Relaxed surfaces of Ba10Ni5O17 (C2/m)

Miller indices refer to the conventional cell with roughly a = 17.7 Å, b = 3.9 Å, c = 20.1 Å, beta = 132.7°. A slab's termination, or an adsorbate's site, needn't be the most stable one. Unless it was free, the lattice is the bulk crystal's, which may come from another functional.

A (100) slab (20 Ba, 10 Ni and 34 O atoms, net moment 10.3 μB), relaxed in r2SCAN:
64
Lattice="3.8997 0 0 0 20.2819 0 0 0 26.3284" pbc="T T F"
O 0 4.069 7.973
Ba 1.95 10.13 8.017
O 0 16.21 7.957
O 0 0.013 8.125
Ba 1.95 2.148 8.07
Ba 1.95 5.96 8.07
O 0 8.187 8.092
O 0 12.087 8.099
Ba 1.95 14.321 8.065
Ba 1.95 18.134 8.06
Ni 0 0.002 9.913
O 0 1.895 9.913
Ni 0 4.033 9.934
O 1.95 4.088 9.922
O 0 6.32 9.895
Ni 0 8.168 9.908
O 0 10.135 9.879
Ni 0 12.109 9.908
O 0 13.954 9.894
O 1.95 16.183 9.896
Ni 0 16.252 9.919
O 0 18.394 9.884
O 0 0.002 11.733
Ba 1.95 6.033 11.745
O 0 8.166 11.743
O 0 12.109 11.734
Ba 1.95 2.095 11.758
Ba 1.95 10.136 11.814
Ba 1.95 14.281 11.766
Ba 1.95 18.171 11.753
O 0 4.072 11.929
O 0 16.206 11.888
O 1.95 10.129 14.4
O 1.95 18.277 14.441
Ba 0 4.065 14.514
O 1.95 2.092 14.595
O 1.95 6.035 14.585
Ba 0 8.168 14.583
Ba 0 12.106 14.571
O 1.95 14.199 14.595
Ba 0 16.312 14.575
Ba 0 20.202 14.563
O 1.95 0.247 16.434
Ni 1.95 2.092 16.421
O 1.95 4.067 16.449
Ni 1.95 6.033 16.421
O 1.95 7.881 16.434
O 0 10.113 16.407
Ni 1.95 10.168 16.394
O 1.95 12.306 16.415
Ni 1.95 14.199 16.416
O 1.95 16.089 16.444
Ni 1.95 18.231 16.409
O 0 18.3 16.433
O 1.95 2.114 18.229
O 1.95 6.014 18.237
O 1.95 14.188 18.204
Ba 0 4.071 18.311
Ba 0 8.241 18.259
Ba 0 12.054 18.258
Ba 0 16.349 18.268
Ba 0 20.162 18.263
O 1.95 10.132 18.355
O 1.95 18.273 18.372
